Relaxed structures from a DFT study of these cases:
- tetrakis(dimethylamido)hafnium adsorbed on a full inhibitor layer of butanethiol (bound by BuSH + OH* → C4H9S* + H2O; 5.2 per nm²) on amorphous InGaZnO4 with 6.9 OH per nm²
- the reaction [C4H9S]* + Hf(NMe2)4 → NMe2* + [C4H9S]Hf(NMe2)3 (Hf(NMe2)4 = tetrakis(dimethylamido)hafnium) at a full inhibitor layer of butanethiol (bound by BuSH + OH* → C4H9S* + H2O; 5.2 per nm²) on amorphous InGaZnO4 with 6.9 OH per nm²
- the reaction O-H* + Hf(NMe2)4 → O-Hf(NMe2)3* + HNMe2 (Hf(NMe2)4 = tetrakis(dimethylamido)hafnium) at a full inhibitor layer of butanethiol (bound by BuSH + OH* → C4H9S* + H2O; 5.2 per nm²) on amorphous InGaZnO4 with 6.9 OH per nm²
- tetrakis(dimethylamido)hafnium adsorbed on a full inhibitor layer of butanethiol (bound by BuSH + OH* → C4H9S* + H2O; 5.2 per nm²), less one molecule per cell, on amorphous InGaZnO4 with 6.9 OH per nm²
- the reaction O-H* + Hf(NMe2)4 → O-Hf(NMe2)3* + HNMe2 (Hf(NMe2)4 = tetrakis(dimethylamido)hafnium) at a full inhibitor layer of butanethiol (bound by BuSH + OH* → C4H9S* + H2O; 5.2 per nm²), less one molecule per cell, on amorphous InGaZnO4 with 6.9 OH per nm²
- the reaction [C4H9S]* + Hf(NMe2)4 → NMe2* + [C4H9S]Hf(NMe2)3 (Hf(NMe2)4 = tetrakis(dimethylamido)hafnium) at a full inhibitor layer of butanethiol (bound by BuSH + OH* → C4H9S* + H2O; 5.2 per nm²), less one molecule per cell, on amorphous InGaZnO4 with 6.9 OH per nm²

They can include metastable forms and reference structures, such as a clean host or a free molecule. Learned potentials proposed many of the starting structures, and made any amorphous part.

A slab (C28Ga12H78HfIn12N4O50S5Zn12), relaxed in r2SCAN+rVV10 with the first 49 atoms held:
202
Lattice="10.829 0 0 0.3179 10.7511 0 0 0 35" pbc="T T F"
H 6.159 1.301 6.038
H 9.985 6.903 6
O 6.706 1.677 6.732
H 1.831 8.44 6.737
O 10.09 6.826 6.95
O 8.868 9.608 7.05
H 6.772 5.285 7.134
O 2.513 8.651 7.381
H 3.297 10.146 7.561
Zn 3.717 7.121 7.902
Zn 6.086 3.032 8.03
O 6.423 4.947 7.963
O 2.601 5.678 8.016
In 7.698 0.346 8.124
Zn 0.766 6.134 8.088
Ga 9.493 8.29 8.071
O 3.888 10.652 8.162
O 5.386 7.717 8.442
O 4.489 2.702 9.114
O 0.259 7.92 9.051
O 1.716 3.176 9.243
Zn 1.709 9.127 9.236
Ga 4.83 9.322 9.173
O 7.258 2.042 9.269
In 2.622 1.39 9.402
H 9.552 5.044 9.396
O 10.501 5.272 9.447
O 6.345 10.305 9.376
O 8.415 7.617 9.45
In 3.377 4.463 9.578
In 6.727 6.307 9.645
O 9.246 10.389 9.787
O 0.994 0.127 9.881
O 3.435 8.629 10.243
In 5.629 1.426 10.6
O 8.09 4.944 10.619
O 4.987 5.459 10.582
Ga 10.218 0.599 10.681
O 9.913 2.411 10.734
Zn 8.079 2.971 10.749
In 10.23 7.105 10.838
In 7.68 9.351 10.783
In 0.573 3.853 10.89
O 3.678 0.929 11.12
O 2.184 5.177 11.183
Zn 4.381 7.154 11.381
O 6.287 7.765 11.385
O 6.467 2.804 11.964
Zn 2.419 8.977 11.968
O 0.609 8.482 11.775
O 6.604 0.117 11.957
O 10.366 5.426 12.196
Zn 5.664 4.577 12.325
O 8.809 8.279 12.313
O 1.556 2.384 12.386
O 10.021 0.292 12.52
Ga 8.644 4.905 12.569
Ga 2.968 1.228 12.774
O 3.35 7.443 12.96
Ga 10.281 9.271 12.997
O 7.09 5.743 13.149
In 2.394 5.512 13.213
Ga 7.14 7.61 13.152
O 8.77 3.11 13.348
O 2.764 10.288 13.347
In 10.666 2.151 13.54
In 6.594 1.375 13.562
O 4.184 4.556 13.658
O 4.399 1.629 13.877
O 5.946 8.78 14.039
Zn 4.052 8.797 14.23
H 0.928 7.343 14.49
O 11.079 8.852 14.576
O 1.22 6.404 14.666
O 0.652 3.74 14.791
O 7.633 0.143 14.881
Ga 4.556 3.208 14.86
O 6.428 3.034 14.978
O 8.978 5.145 14.965
O 8.154 7.933 14.955
Zn 1.637 10.171 15.037
O 0.195 0.951 15.236
Ga 8.194 3.479 15.174
Ga 7.037 9.38 15.424
Ga 10.818 5.325 15.597
Zn 9.139 0.689 16.017
Ga 8.264 6.465 16.066
Zn 10.126 8.516 16.177
S 3.342 9.434 16.325
O 9.164 2.571 16.39
H 2.459 7.185 16.383
In 0.617 2.571 16.653
O 9.985 6.732 16.713
S 3.417 2.79 16.752
C 2.886 7.843 17.137
H 5.318 0.886 17.286
O 0.636 4.65 17.25
O 9.665 9.982 17.267
H 7.077 0.984 17.411
S 6.684 5.837 17.442
H 3.841 7.423 17.469
H 4.519 4.763 17.562
H 2.751 4.923 17.625
S 6.586 9.437 17.608
H 8.807 9.759 17.683
C 6.185 0.518 17.837
C 3.592 4.267 17.837
H 0.158 5.045 17.986
H 1.058 8.6 18.026
C 1.94 8.012 18.313
H 9.155 4.816 18.423
H 1.57 7.009 18.563
H 9.18 1.31 18.715
S 0.778 1.354 18.762
H 8.078 7.225 18.834
C 7.635 6.236 18.968
H 3.909 0.803 19.268
C 6.052 0.867 19.311
C 3.608 3.866 19.302
C 8.697 5.214 19.334
H 2.752 9.708 19.336
H 6.166 1.956 19.399
C 9.923 1.561 19.471
H 2.773 3.188 19.512
H 4.528 3.316 19.522
C 2.582 8.648 19.536
H 9.783 2.609 19.738
H 10.285 6.615 19.664
H 3.565 8.19 19.694
H 8.231 4.356 19.823
H 6.894 6.328 19.763
H 4.981 10.086 19.843
C 4.721 0.425 19.9
H 6.881 0.426 19.876
H 2.599 5.649 19.919
H 4.341 5.771 20.009
H 0.414 4.247 20.073
C 3.499 5.095 20.201
C 9.753 5.846 20.239
H 10.086 10.38 20.392
H 7.844 8.791 20.541
H 5.578 7.826 20.567
H 0.746 8.929 20.649
C 9.738 0.681 20.698
C 10.731 4.846 20.835
C 1.736 8.491 20.79
H 9.243 6.38 21.05
H 1.597 7.436 21.044
H 8.726 0.861 21.085
C 4.503 0.876 21.335
H 6.549 4.219 21.321
H 4.447 1.965 21.404
H 0.672 5.349 21.423
H 0.919 0.691 21.461
H 7.874 3.057 21.529
H 10.209 4.152 21.498
C 7.836 8.759 21.642
H 3.568 0.476 21.736
C 3.428 4.745 21.683
C 5.628 7.853 21.666
H 2.198 8.983 21.65
C 10.741 0.932 21.816
H 2.652 3.997 21.865
H 5.317 0.546 21.988
H 4.372 4.337 22.05
H 8.864 8.634 21.986
H 5.195 8.817 21.976
H 7.488 9.748 21.982
H 10.754 2.002 22.05
C 7.08 3.611 22.058
H 4.983 7.06 22.052
N 6.989 7.697 22.14
H 3.192 5.624 22.288
H 6.376 2.858 22.443
H 10.783 9.809 22.877
C 10.426 0.133 23.073
N 7.609 4.429 23.12
H 9.422 0.36 23.444
H 10.314 5.818 23.357
H 9.196 3.116 23.649
Hf 7.428 6.394 23.651
H 0.232 7.384 23.697
H 0.307 0.349 23.875
C 8.319 3.615 24.092
C 10.421 6.594 24.121
H 7.672 2.827 24.509
N 9.126 7.102 24.522
H 5.89 8.627 24.733
H 8.682 4.223 24.93
N 5.831 6.53 24.9
H 4.265 7.954 24.924
H 10.966 6.149 24.968
H 5.432 4.495 25.195
H 3.992 5.527 25.187
C 5.315 7.841 25.237
H 9.826 8.963 25.244
C 5.047 5.471 25.497
C 9.231 8.096 25.568
H 8.243 8.459 25.859
H 5.358 8.038 26.318
H 9.714 7.687 26.469
H 5.063 5.519 26.596

A slab (C28Ga12H78HfIn12N4O50S5Zn12), relaxed in r2SCAN+rVV10 with the first 49 atoms held:
202
Lattice="10.829 0 0 0.3179 10.7511 0 0 0 35" pbc="T T F"
H 6.159 1.301 6.038
H 9.985 6.903 6
O 6.706 1.677 6.732
H 1.831 8.44 6.737
O 10.09 6.826 6.95
O 8.868 9.608 7.05
H 6.772 5.285 7.134
O 2.513 8.651 7.381
H 3.297 10.146 7.561
Zn 3.717 7.121 7.902
Zn 6.086 3.032 8.03
O 6.423 4.947 7.963
O 2.601 5.678 8.016
In 7.698 0.346 8.124
Zn 0.766 6.134 8.088
Ga 9.493 8.29 8.071
O 3.888 10.652 8.162
O 5.386 7.717 8.442
O 4.489 2.702 9.114
O 0.259 7.92 9.051
O 1.716 3.176 9.243
Zn 1.709 9.127 9.236
Ga 4.83 9.322 9.173
O 7.258 2.042 9.269
In 2.622 1.39 9.402
H 9.552 5.044 9.396
O 10.501 5.272 9.447
O 6.345 10.305 9.376
O 8.415 7.617 9.45
In 3.377 4.463 9.578
In 6.727 6.307 9.645
O 9.246 10.389 9.787
O 0.994 0.127 9.881
O 3.435 8.629 10.243
In 5.629 1.426 10.6
O 8.09 4.944 10.619
O 4.987 5.459 10.582
Ga 10.218 0.599 10.681
O 9.913 2.411 10.734
Zn 8.079 2.971 10.749
In 10.23 7.105 10.838
In 7.68 9.351 10.783
In 0.573 3.853 10.89
O 3.678 0.929 11.12
O 2.184 5.177 11.183
Zn 4.381 7.154 11.381
O 6.287 7.765 11.385
O 6.467 2.804 11.964
Zn 2.419 8.977 11.968
O 0.602 8.485 11.785
O 6.61 0.118 11.957
O 10.374 5.433 12.196
Zn 5.669 4.579 12.31
O 8.799 8.279 12.324
O 1.554 2.373 12.375
O 10.009 0.295 12.519
Ga 8.651 4.915 12.571
Ga 2.971 1.228 12.778
O 3.335 7.432 12.95
Ga 10.27 9.274 13.002
O 7.089 5.739 13.149
In 2.371 5.494 13.221
Ga 7.13 7.604 13.153
O 8.773 3.127 13.35
O 2.76 10.289 13.35
In 10.659 2.164 13.524
In 6.599 1.373 13.563
O 4.191 4.575 13.638
O 4.397 1.643 13.884
O 5.931 8.785 14.022
Zn 4.037 8.756 14.233
H 0.943 7.371 14.513
O 11.042 8.868 14.597
O 0.702 3.784 14.743
O 1.252 6.439 14.695
Ga 4.58 3.239 14.842
O 7.607 0.147 14.917
O 9.013 5.18 14.94
O 6.445 3.022 14.962
O 8.117 7.914 14.974
Zn 1.613 10.185 15.02
O 0.178 0.972 15.224
Ga 8.191 3.528 15.176
Ga 7.016 9.369 15.42
Ga 10.831 5.352 15.577
Zn 9.106 0.738 16.049
Ga 8.287 6.471 16.09
Zn 10.122 8.562 16.227
S 3.308 9.419 16.303
O 9.191 2.621 16.378
H 2.417 7.185 16.538
In 0.673 2.592 16.594
H 5.527 0.777 16.682
S 3.45 2.902 16.741
O 10.006 6.763 16.719
O 0.572 4.641 17.237
C 2.848 7.899 17.237
O 9.625 10.03 17.301
H 4.309 5.073 17.352
S 6.781 5.569 17.399
H 3.802 7.507 17.603
S 6.494 9.359 17.578
C 5.628 0.371 17.687
H 2.579 4.911 17.711
H 8.757 9.821 17.701
C 3.548 4.423 17.777
H 7.534 1.318 18.017
H 10.921 5.011 17.983
H 1.045 8.78 18.044
H 4.624 0.344 18.11
C 1.902 8.185 18.391
C 6.557 1.243 18.508
H 6.132 2.254 18.481
H 8.918 5.185 18.46
H 7.834 3.809 18.635
S 0.959 1.395 18.687
C 7.897 4.895 18.71
H 1.489 7.224 18.725
H 9.561 2.338 18.891
H 9.375 7.286 19.068
C 3.872 4.051 19.212
H 2.928 9.873 19.225
H 4.901 3.682 19.277
C 10.198 1.736 19.542
H 3.224 3.222 19.52
C 2.536 8.912 19.569
H 9.699 0.773 19.677
H 6.92 7.397 19.658
H 4.379 6.033 19.908
H 3.388 8.327 19.938
C 6.735 0.8 19.955
H 7.574 10.586 19.98
H 10.365 4.433 20.103
C 7.516 5.378 20.1
H 2.679 5.631 20.059
C 9.03 7.433 20.095
C 3.69 5.222 20.173
H 1.147 3.766 20.293
H 6.499 5.046 20.327
C 7.626 6.884 20.319
H 9.069 8.505 20.298
H 0.656 9.683 20.296
H 5.098 10.669 20.291
H 7.398 1.515 20.454
C 5.425 0.686 20.723
H 4.869 1.628 20.705
C 1.525 9.145 20.683
C 0.165 3.831 20.771
H 8.175 4.854 20.807
H 9.751 6.948 20.762
C 10.407 2.431 20.879
H 1.171 8.197 21.099
H 7.316 7.104 21.346
H 9.437 2.485 21.394
H 0.225 1.814 21.514
H 1.947 9.735 21.499
C 3.905 4.793 21.619
H 5.604 0.413 21.764
H 4.923 4.425 21.778
H 9.361 10.655 21.776
H 3.222 3.983 21.886
H 0.723 5.514 22.038
C 0.271 4.522 22.122
H 4.155 9.538 22.109
H 5.482 8.377 22.181
H 3.736 5.618 22.315
H 10.113 4.641 22.578
H 7.421 1.604 22.667
C 4.619 8.767 22.738
H 9.655 9.193 22.723
H 0.882 3.938 22.814
H 3.893 7.943 22.833
C 9.426 10.258 22.8
H 7.416 5.436 23.037
H 9.965 0.005 23.282
N 8.199 10.469 23.535
C 7.551 1.124 23.649
H 5.894 6.156 23.584
H 9.596 6.645 23.719
C 6.931 5.967 23.871
N 5.018 9.288 24.03
H 6.615 1.262 24.202
H 8.336 1.684 24.183
N 7.6 7.204 24.185
H 3.436 10.684 24.182
Hf 6.997 9.121 24.491
C 8.988 7.008 24.56
H 6.924 5.275 24.728
C 3.899 9.856 24.743
H 9.438 7.953 24.894
H 3.108 9.11 24.919
H 9.095 6.291 25.388
H 4.222 10.241 25.712
H 7.887 0.608 26.422
N 7.125 9.563 26.47
H 6.076 7.784 26.879
C 7.789 10.654 27.144
C 6.578 8.602 27.407
H 6.78 0.456 27.798
H 8.616 10.298 27.779
H 7.358 8.156 28.043
H 5.836 9.066 28.074

A slab (C28Ga12H78HfIn12N4O50S5Zn12), relaxed in r2SCAN+rVV10 with the first 49 atoms held:
202
Lattice="10.829 0 0 0.3179 10.7511 0 0 0 35" pbc="T T F"
H 6.159 1.301 6.038
H 9.985 6.903 6
O 6.706 1.677 6.732
H 1.831 8.44 6.737
O 10.09 6.826 6.95
O 8.868 9.608 7.05
H 6.772 5.285 7.134
O 2.513 8.651 7.381
H 3.297 10.146 7.561
Zn 3.717 7.121 7.902
Zn 6.086 3.032 8.03
O 6.423 4.947 7.963
O 2.601 5.678 8.016
In 7.698 0.346 8.124
Zn 0.766 6.134 8.088
Ga 9.493 8.29 8.071
O 3.888 10.652 8.162
O 5.386 7.717 8.442
O 4.489 2.702 9.114
O 0.259 7.92 9.051
O 1.716 3.176 9.243
Zn 1.709 9.127 9.236
Ga 4.83 9.322 9.173
O 7.258 2.042 9.269
In 2.622 1.39 9.402
H 9.552 5.044 9.396
O 10.501 5.272 9.447
O 6.345 10.305 9.376
O 8.415 7.617 9.45
In 3.377 4.463 9.578
In 6.727 6.307 9.645
O 9.246 10.389 9.787
O 0.994 0.127 9.881
O 3.435 8.629 10.243
In 5.629 1.426 10.6
O 8.09 4.944 10.619
O 4.987 5.459 10.582
Ga 10.218 0.599 10.681
O 9.913 2.411 10.734
Zn 8.079 2.971 10.749
In 10.23 7.105 10.838
In 7.68 9.351 10.783
In 0.573 3.853 10.89
O 3.678 0.929 11.12
O 2.184 5.177 11.183
Zn 4.381 7.154 11.381
O 6.287 7.765 11.385
O 6.467 2.804 11.964
Zn 2.419 8.977 11.968
O 0.606 8.489 11.77
O 6.604 0.117 11.959
O 10.366 5.429 12.197
Zn 5.661 4.577 12.326
O 8.806 8.279 12.32
O 1.556 2.385 12.382
O 10.015 0.296 12.521
Ga 8.644 4.905 12.564
Ga 2.974 1.237 12.776
O 3.34 7.435 12.952
Ga 10.28 9.275 12.993
O 7.092 5.741 13.149
In 2.38 5.5 13.22
Ga 7.146 7.603 13.155
O 2.768 10.293 13.338
O 8.773 3.124 13.358
In 10.666 2.161 13.538
In 6.594 1.378 13.563
O 4.183 4.564 13.66
O 4.394 1.647 13.888
O 5.954 8.78 14.026
Zn 4.06 8.778 14.207
H 0.92 7.356 14.491
O 11.075 8.856 14.573
O 1.212 6.415 14.666
O 0.665 3.757 14.779
O 7.621 0.149 14.899
Ga 4.571 3.229 14.872
O 6.438 3.024 14.968
O 8.976 5.166 14.992
O 8.16 7.94 14.984
Zn 1.638 10.174 15.015
O 0.193 0.953 15.233
Ga 8.194 3.499 15.188
Ga 7.03 9.379 15.419
Ga 10.81 5.337 15.591
Zn 9.128 0.705 16.029
Ga 8.274 6.482 16.123
Zn 10.111 8.549 16.174
S 3.346 9.406 16.286
O 9.171 2.58 16.395
H 2.384 7.184 16.402
In 0.627 2.573 16.636
O 10 6.764 16.723
S 3.424 2.789 16.758
S 6.518 5.614 17.117
C 2.939 7.805 17.102
H 6.796 0.984 17.258
O 0.571 4.639 17.251
H 3.913 7.341 17.282
O 9.68 10.013 17.288
H 5.074 0.732 17.542
H 4.247 4.903 17.551
S 6.575 9.388 17.602
H 8.827 9.788 17.708
C 6.073 0.452 17.881
C 3.491 4.214 17.921
H 2.522 4.701 17.857
H 10.9 5.006 17.986
H 1.255 8.549 18.236
C 2.192 8.001 18.407
H 9.205 5.259 18.584
S 0.888 1.402 18.761
H 9.294 1.437 18.833
H 1.908 7.005 18.773
C 6.52 6.06 18.903
H 6.701 7.13 18.988
H 8.793 7.678 19.072
H 3.225 9.74 19.082
H 5.483 5.891 19.193
C 6.26 0.805 19.346
C 3.774 3.77 19.349
H 6.344 1.897 19.41
C 3.023 8.731 19.448
H 3.264 2.824 19.55
H 4.848 3.595 19.485
H 3.999 8.235 19.534
C 10.079 1.677 19.55
H 7.278 4.179 19.616
C 8.927 5.567 19.597
H 7.214 0.403 19.708
H 10.344 7.208 19.74
H 4.174 0.682 19.823
H 9.981 2.734 19.812
C 7.45 5.247 19.786
C 9.269 7.034 19.815
H 3.609 5.813 20.062
C 5.123 0.332 20.241
H 5.397 9.991 20.222
H 2.174 4.838 20.289
C 3.269 4.81 20.349
H 9.512 4.949 20.288
H 10.309 10.508 20.505
H 1.366 9.273 20.72
C 9.939 0.814 20.796
H 7.167 5.452 20.827
H 8.933 7.356 20.805
C 2.349 8.802 20.805
H 6.531 8.188 21.1
H 8.935 0.975 21.211
H 2.209 7.804 21.227
H 1.147 0.942 21.473
H 2.936 9.387 21.517
C 5.265 0.823 21.672
H 5.225 1.914 21.712
C 3.707 4.511 21.774
C 0.143 1.11 21.876
H 7.231 2.996 21.909
H 4.799 4.506 21.854
H 0.773 6.162 21.943
H 5.67 6.892 21.956
H 6.221 0.514 22.105
H 0.093 2.176 22.129
H 3.349 3.529 22.094
C 6.235 7.816 22.094
H 8.827 3.711 22.175
H 4.469 0.439 22.314
H 8.539 9.244 22.261
H 10.632 7.567 22.389
H 3.325 5.252 22.479
H 5.557 8.567 22.526
C 7.952 3.294 22.682
C 0.315 6.692 22.794
N 7.381 7.589 22.939
H 0.348 9.956 22.903
C 10.77 0.271 23.129
H 8.271 2.373 23.195
C 8.13 8.807 23.185
H 0.612 4.117 23.263
H 1.141 7.051 23.429
N 10.236 5.837 23.518
H 9.777 0.435 23.558
N 7.392 4.251 23.616
H 7.517 9.578 23.676
H 5.488 3.328 23.773
H 0.679 0.508 23.897
H 8.987 8.617 23.852
Hf 8.25 6.069 23.958
C 10.932 4.684 24.058
C 6.325 3.662 24.401
H 10.236 3.995 24.547
H 0.869 4.97 24.795
H 6.678 2.78 24.959
H 5.936 4.384 25.123
H 6.701 8.14 25.736
N 7.935 6.456 25.934
H 9.12 4.812 26.501
C 7.162 7.531 26.516
C 8.556 5.635 26.951
H 7.786 8.191 27.139
H 6.358 7.148 27.162
H 7.807 5.187 27.621
H 9.255 6.209 27.578

A slab (C28Ga12H78HfIn12N4O50S5Zn12), relaxed in r2SCAN+rVV10 with the first 49 atoms held:
202
Lattice="10.829 0 0 0.3179 10.7511 0 0 0 35" pbc="T T F"
H 6.159 1.301 6.038
H 9.985 6.903 6
O 6.706 1.677 6.732
H 1.831 8.44 6.737
O 10.09 6.826 6.95
O 8.868 9.608 7.05
H 6.772 5.285 7.134
O 2.513 8.651 7.381
H 3.297 10.146 7.561
Zn 3.717 7.121 7.902
Zn 6.086 3.032 8.03
O 6.423 4.947 7.963
O 2.601 5.678 8.016
In 7.698 0.346 8.124
Zn 0.766 6.134 8.088
Ga 9.493 8.29 8.071
O 3.888 10.652 8.162
O 5.386 7.717 8.442
O 4.489 2.702 9.114
O 0.259 7.92 9.051
O 1.716 3.176 9.243
Zn 1.709 9.127 9.236
Ga 4.83 9.322 9.173
O 7.258 2.042 9.269
In 2.622 1.39 9.402
H 9.552 5.044 9.396
O 10.501 5.272 9.447
O 6.345 10.305 9.376
O 8.415 7.617 9.45
In 3.377 4.463 9.578
In 6.727 6.307 9.645
O 9.246 10.389 9.787
O 0.994 0.127 9.881
O 3.435 8.629 10.243
In 5.629 1.426 10.6
O 8.09 4.944 10.619
O 4.987 5.459 10.582
Ga 10.218 0.599 10.681
O 9.913 2.411 10.734
Zn 8.079 2.971 10.749
In 10.23 7.105 10.838
In 7.68 9.351 10.783
In 0.573 3.853 10.89
O 3.678 0.929 11.12
O 2.184 5.177 11.183
Zn 4.381 7.154 11.381
O 6.287 7.765 11.385
O 6.467 2.804 11.964
Zn 2.419 8.977 11.968
O 0.596 8.46 11.906
O 6.617 0.107 11.951
O 1.565 2.387 12.213
O 10.404 5.515 12.209
Zn 5.653 4.576 12.308
O 8.804 8.3 12.321
Ga 8.664 4.993 12.425
O 9.99 0.319 12.511
Ga 2.92 1.217 12.849
O 3.329 7.341 12.961
O 8.898 3.282 13.14
Ga 10.25 9.3 13.067
O 7.136 5.699 13.175
Ga 7.169 7.56 13.151
In 2.264 5.466 13.298
O 2.999 10.155 13.295
In 10.726 2.139 13.43
In 6.583 1.285 13.576
O 4.216 4.593 13.688
O 4.453 1.635 13.876
O 6.037 8.773 14.064
Zn 4.142 8.656 14.165
O 1.467 1.275 14.643
O 1.048 4.137 14.627
Ga 4.682 3.224 14.789
O 1.147 6.703 14.831
H 0.784 7.61 14.832
O 10.813 9.461 14.798
O 7.707 0.096 14.919
Ga 8.382 3.387 14.933
O 8.193 7.742 14.889
Zn 1.807 10.122 14.941
O 6.59 2.961 14.996
O 9.718 2.19 15.418
O 9.129 5.013 15.355
Ga 7.232 9.265 15.399
Zn 9.5 0.202 15.709
Ga 10.959 5.421 15.712
In 1.099 2.537 16.224
Ga 8.397 6.499 16.183
S 3.507 9.349 16.278
H 2.391 7.251 16.644
S 3.653 2.844 16.808
O 10.066 6.802 16.991
O 0.619 4.371 17.259
H 2.983 5.116 17.279
C 3.041 7.87 17.26
H 6.759 3.539 17.461
H 4.72 4.866 17.488
H 3.976 7.336 17.451
S 0.107 0.513 17.602
H 8.443 4.037 17.643
S 7.309 9.194 17.636
H 5.225 0.051 17.719
C 3.734 4.446 17.693
H 6.79 0.864 17.766
S 6.935 5.937 17.756
C 7.43 4.184 18.034
H 10.799 4.452 17.965
C 6.222 0.021 18.165
H 1.537 8.952 18.338
H 9.394 2.206 18.371
Zn 9.77 7.623 18.583
C 2.372 8.28 18.56
H 8.877 0.566 18.788
C 9.729 1.248 18.776
H 4.035 9.564 18.927
H 1.94 7.378 19.017
C 3.538 4.223 19.183
H 2.48 4.035 19.384
H 1.462 1.925 19.545
H 4.062 3.313 19.475
C 7.391 3.834 19.513
C 3.343 8.961 19.522
H 7.502 2.747 19.613
H 5.012 5.721 19.627
C 6.126 0.064 19.682
H 4.166 0.919 19.726
H 5.453 2.088 19.655
H 0.435 3.291 19.889
H 6.405 4.077 19.918
H 9.44 4.176 19.989
C 4.061 5.374 20.038
H 3.392 6.234 19.962
H 3.964 8.207 20.015
H 2.263 10.743 20.036
H 7.117 0.218 20.126
C 5.158 1.149 20.127
H 6.097 9.848 20.053
C 10.305 1.389 20.173
C 0.7 2.288 20.244
H 8.423 5.603 20.155
C 8.461 4.524 20.339
H 7.215 7.854 20.27
O 9.709 8.101 20.278
H 10.767 5.778 20.462
C 2.673 9.869 20.539
H 10.535 0.394 20.565
H 1.683 5.51 20.621
H 9.519 1.789 20.824
H 6.445 6.419 20.953
H 0.983 7.755 21
H 1.835 9.394 21.054
C 0.774 5.778 21.159
C 6.72 7.462 21.158
H 5.772 8.011 21.3
H 3.373 10.207 21.305
C 4.248 4.976 21.495
C 5.089 1.327 21.636
C 1.296 2.382 21.638
H 2.17 3.031 21.65
H 4.958 4.15 21.581
C 8.315 4.255 21.828
N 0.859 7.107 21.775
H 4.256 1.968 21.926
H 0.596 5.023 21.922
H 1.609 1.399 21.994
H 6.008 1.772 22.025
H 3.314 4.646 21.953
H 4.958 0.365 22.14
H 8.407 3.19 22.057
H 4.63 5.802 22.093
H 7.335 4.585 22.179
H 2.949 7.241 22.168
N 7.56 7.574 22.325
Hf 9.541 8.084 22.286
H 0.571 2.776 22.355
H 9.058 4.791 22.42
H 8.153 1.089 22.553
H 7.478 10.37 22.591
C 1.994 7.241 22.7
N 9.516 10.034 22.886
C 8.027 0.106 23.036
H 10.535 0.889 23.159
H 1.899 8.166 23.267
H 1.984 6.415 23.408
H 0.739 10.041 23.37
H 6.477 6.139 23.459
C 6.819 7.186 23.506
C 10.658 10.629 23.536
H 5.913 7.806 23.621
H 10.786 5.374 23.728
H 7.797 0.308 24.098
N 9.996 7.277 24.184
H 7.421 7.295 24.405
C 10.475 5.976 24.583
H 10.52 10.712 24.627
H 9.697 5.399 25.112
H 9.162 8.96 25.145
H 0.505 6.039 25.273
C 9.625 8.003 25.386
H 8.911 7.433 26.005
H 10.5 8.199 26.028
